Relaxed point defects in Cu2CdGeTe4 (I-42m)

Each is one defect in a periodic cell, named by the atoms that it adds and removes. Nearby atoms may have rearranged, and its site needn't be the most stable one. Unless it was free, the lattice is the bulk crystal's, which may come from another functional.

One interstitial Ga atom (Cd6Cu12GaGe6Te24, charge +3), relaxed in r2SCAN+rVV10:
49
Lattice="3.0755 -9.2264 -5.957 3.0755 9.2264 -5.957 9.2264 -3.0755 5.957" pbc="T T T"
Cu 6.238 -2.939 -8.778
Te 7.636 -4.67 -7.566
Te 10.778 -1.405 -7.606
Te 7.556 1.44 -7.615
Te 4.702 4.718 -7.643
Te 4.647 -1.416 -7.519
Ge 6.123 -6.123 -5.992
Cd 9.208 2.999 -5.991
Cd 9.203 -3.001 -5.91
Ge 6.167 0.016 -5.922
Cd 3.304 3.097 -5.89
Ge 6.101 6.128 -5.927
Te 4.663 7.647 -4.352
Te 7.551 -7.561 -4.31
Te 4.7 -4.708 -4.327
Te 13.761 -1.397 -4.331
Te 10.863 1.452 -4.33
Te 7.632 4.675 -4.348
Te 10.787 -4.601 -4.225
Te 7.587 -1.417 -4.248
Te 4.717 1.392 -4.215
Cu 6.11 -9.197 -3.012
Cu 9.217 -6.179 -2.977
Cu 3.079 -6.13 -2.98
Cu 6.145 -3.094 -3.003
Cu 12.396 -3.046 -3.027
Cu 9.234 0.042 -2.963
Cu 6.094 3.14 -3.037
Cu 12.295 3.063 -2.996
Cu 3.044 -0.028 -2.902
Cu 9.064 6.1 -2.838
Te 10.677 -7.813 -1.706
Te 7.721 -4.587 -1.7
Te 4.485 -1.715 -1.665
Te 1.604 1.675 -1.714
Te 10.73 4.589 -1.699
Te 10.676 -1.627 -1.528
Te 7.78 1.68 -1.546
Cd 12.293 -12.221 -0.028
Ge 9.214 -9.23 -0.031
Cd 12.285 -6.229 -0.015
Ge 9.2 -3.291 0.009
Cd 5.921 -0.025 -0.001
Ge 9.225 3.341 0.03
Ga 9.218 0.02 0.109
Te 7.694 -1.728 1.613
Te 10.748 1.788 1.623
Te 10.724 -4.581 1.671
Cu 9.228 0.018 2.792

One interstitial Ga atom (Cd16Cu32GaGe16Te64, charge +1), relaxed in r2SCAN+rVV10:
129
Lattice="0 -12.3019 -11.914 -12.3019 0 -11.914 12.3019 0 -11.914" pbc="T T T"
Cu -3.037 -12.256 -32.737
Te 1.466 -10.839 -31.448
Ge 0.026 -12.277 -29.794
Cd -3.062 -9.221 -29.787
Cd 3.072 -9.228 -29.785
Te -1.443 -10.85 -28.155
Te 4.705 -10.846 -28.155
Te 1.456 -7.594 -28.154
Cu -3.067 -12.295 -26.818
Cu 3.082 -12.297 -26.822
Cu 0.012 -9.227 -26.825
Cu 6.151 -9.243 -26.792
Cu 3.064 -6.155 -26.791
Te -4.529 -10.683 -25.491
Te 1.627 -10.681 -25.487
Te 7.784 -10.696 -25.476
Te -1.613 -7.775 -25.491
Te 4.531 -7.776 -25.47
Te 1.61 -4.52 -25.477
Ge -3.047 -9.259 -23.866
Cd -12.296 -12.294 -23.816
Cd -0.005 -12.291 -23.842
Cd 6.118 -12.277 -23.844
Ge 3.074 -9.231 -23.844
Cd 0.028 -6.187 -23.847
Cd 6.148 -6.15 -23.819
Te -7.78 -10.67 -22.203
Te -1.618 -10.677 -22.188
Te 4.521 -10.667 -22.189
Te 10.687 -10.657 -22.196
Te -4.543 -7.829 -22.236
Te 1.638 -7.783 -22.189
Te 7.783 -7.776 -22.193
Ga -4.686 -4.684 -22.24
Te -1.544 -4.48 -22.206
Te 4.524 -4.514 -22.194
Te 1.642 -1.613 -22.196
Cu -9.211 -12.295 -20.857
Cu 3.077 -12.298 -20.863
Cu -0.002 -9.22 -20.864
Cu 6.153 -9.219 -20.865
Cu 3.088 -6.151 -20.866
Cu -3.087 -6.115 -20.861
Cu -6.164 -9.24 -20.849
Cu -6.124 -3.086 -20.85
Cu 0.05 -3.044 -20.824
Te -4.693 -10.847 -19.533
Te 1.454 -10.843 -19.533
Te 7.603 -10.836 -19.523
Te -7.605 -7.602 -19.534
Te -1.467 -7.601 -19.533
Te 4.701 -7.604 -19.525
Te 10.851 -7.6 -19.526
Te 1.471 -4.704 -19.522
Te 7.61 -4.694 -19.531
Te 4.704 -1.451 -19.524
Te -1.426 -1.432 -19.509
Te -4.661 -4.661 -19.305
Ge -6.152 -12.29 -17.892
Ge -0.002 -12.298 -17.904
Cd -3.094 -9.219 -17.881
Cd 3.07 -9.221 -17.882
Ge -0.012 -6.14 -17.9
Ge 6.155 -6.146 -17.899
Cd -9.227 -3.087 -17.876
Cd 3.08 -3.06 -17.872
Cd 9.222 -3.075 -17.872
Ge -6.206 -6.202 -17.811
Cd -2.972 -2.964 -17.747
Te 4.697 -10.865 -16.262
Te -1.449 -10.839 -16.265
Te 1.428 -7.597 -16.261
Te 7.595 -7.602 -16.252
Te 4.698 -4.707 -16.251
Te -4.702 -7.616 -16.202
Te -7.621 -4.698 -16.204
Te -1.433 -4.722 -16.207
Te 10.863 -4.701 -16.249
Te -4.728 -1.426 -16.207
Te 1.453 -1.441 -16.237
Te 7.599 -1.434 -16.246
Cu -3.066 -12.287 -14.929
Cu -0.002 -9.227 -14.916
Cu 6.16 -9.25 -14.938
Cu -3.078 -6.156 -14.881
Cu 9.241 -6.168 -14.938
Cu 3.046 -6.14 -14.939
Cu -6.156 -3.076 -14.882
Cu 0.006 -3.065 -14.905
Cu 6.139 -3.065 -14.937
Te 4.456 -7.843 -13.652
Te 7.781 -4.524 -13.655
Te 1.604 -10.696 -13.582
Te -1.614 -7.781 -13.565
Te -4.53 -4.529 -13.556
Te 1.615 -4.527 -13.574
Te -7.78 -1.614 -13.565
Te -1.619 -1.618 -13.572
Te 4.533 -1.62 -13.573
Te 10.727 -1.58 -13.613
Cd 6.043 -6.234 -12.076
Ge 9.263 -3.037 -11.995
Ge 3.042 -9.252 -11.934
Ge -3.078 -9.224 -11.929
Cd -0.01 -6.142 -11.914
Ge -9.227 -3.074 -11.929
Ge -3.075 -3.068 -11.93
Ge 3.03 -3.036 -11.948
Cd -6.15 0 -11.914
Te 1.624 -7.774 -10.288
Te -1.632 -4.516 -10.282
Te 4.463 -4.53 -10.316
Te -4.526 -1.625 -10.284
Te 1.61 -1.607 -10.272
Te 7.819 -1.548 -10.286
Cu -3.074 -0.002 -8.954
Cu 0.007 -9.215 -8.941
Cu 3.056 -6.161 -8.933
Cu -3.071 -6.148 -8.948
Cu -6.149 -3.072 -8.947
Cu -0.007 -3.071 -8.949
Te 1.451 -4.69 -7.615
Te -1.461 -1.456 -7.612
Te 4.694 -1.463 -7.616
Ge 0.007 -6.152 -5.977
Ge 6.155 -0.004 -5.985
Te 1.457 -1.44 -4.348
Cu 0.018 -3.069 -3.018
Cu 3.074 0.001 -2.999
